Relaxed point defects in LuVO4 (I41/amd)

Each is one defect in a periodic cell, named by the atoms that it adds and removes. Nearby atoms may have rearranged, and its site needn't be the most stable one. Unless it was free, the lattice is the bulk crystal's, which may come from another functional.

One O vacancy (Lu16O63V16), relaxed in r2SCAN+rVV10:
95
Lattice="6.9909 -6.9909 6.203 13.9818 0 12.406 -13.9818 13.9818 0" pbc="T T T"
O 0 0.529 1.107
O -6.991 7.421 1.22
Lu -3.495 5.259 2.327
V -6.991 8.73 2.3
Lu -10.483 12.255 2.33
V 0 1.689 2.371
O -1.336 1.859 3.419
O 1.336 1.859 3.419
O -8.302 8.735 3.393
O -5.68 8.735 3.393
O 3.476 -3.036 4.34
O 3.512 -0.419 4.338
O -3.486 3.956 4.344
O -3.499 6.573 4.339
O 0 3.971 5.01
O -6.991 10.9 5.106
V 3.502 -1.728 5.429
Lu 0 1.779 5.405
V -3.488 5.266 5.432
Lu -6.991 8.687 5.352
O 2.184 1.756 5.902
O 4.808 1.768 5.887
O -2.189 8.738 5.881
O -4.813 8.801 5.884
O 2.188 -1.713 6.508
O 4.811 -1.747 6.527
O -4.805 5.26 6.507
O -2.184 5.273 6.537
Lu 6.991 -1.711 7.014
V 3.5 1.765 6.98
Lu 0 5.244 7.003
V -3.499 8.761 6.972
O 6.991 0.455 7.426
O 0 3.057 7.431
O 0 7.422 7.442
O 3.509 0.454 8.07
O 3.498 3.077 8.07
O -3.513 7.449 8.062
O -3.457 10.07 8.06
V 6.991 1.774 8.522
Lu 3.492 5.264 8.533
V 0 8.737 8.524
Lu -3.496 12.25 8.53
O 5.687 -1.746 8.986
O 8.295 -1.746 8.986
O -1.305 5.194 9.04
O 1.305 5.194 9.04
O 5.682 1.77 9.612
O 8.299 1.77 9.612
O -1.307 8.734 9.615
O 1.307 8.734 9.615
Lu 10.483 -5.221 10.08
V 6.991 -1.74 10.09
Lu 3.499 1.77 10.077
V 0 5.185 10.136
O 10.477 -3.035 10.547
O 10.49 -0.418 10.542
O 3.515 3.954 10.543
O 3.479 6.572 10.541
O 6.991 3.959 11.148
O 6.991 -0.417 11.156
O 0 6.528 11.183
O 0 10.912 11.169
V 10.479 -1.725 11.635
Lu 6.991 1.767 11.623
V 3.489 5.263 11.632
Lu 0 8.735 11.623
O 9.179 1.747 12.084
O 11.804 1.81 12.087
O 4.806 8.747 12.105
O 2.183 8.759 12.09
O 9.175 -1.718 12.74
O 11.796 -1.731 12.71
O 2.18 5.244 12.73
O 4.802 5.278 12.711
Lu 13.982 -1.693 13.164
V 10.49 1.77 13.175
Lu 6.991 5.24 13.159
V 3.491 8.756 13.183
O 13.982 -3.903 13.649
O 6.991 3.053 13.626
O 10.504 0.458 14.265
O 10.448 3.079 14.263
O 3.482 7.445 14.273
O 3.493 10.068 14.273
O 12.672 -1.7 15.175
O 15.291 -1.7 15.175
O 5.679 5.216 15.171
O 8.303 5.216 15.171
Lu 17.474 -5.221 16.28
V 13.982 -1.711 16.266
Lu 10.49 1.77 16.283
V 6.991 5.205 16.255
O 6.991 6.53 17.32
O 13.982 -0.414 17.366
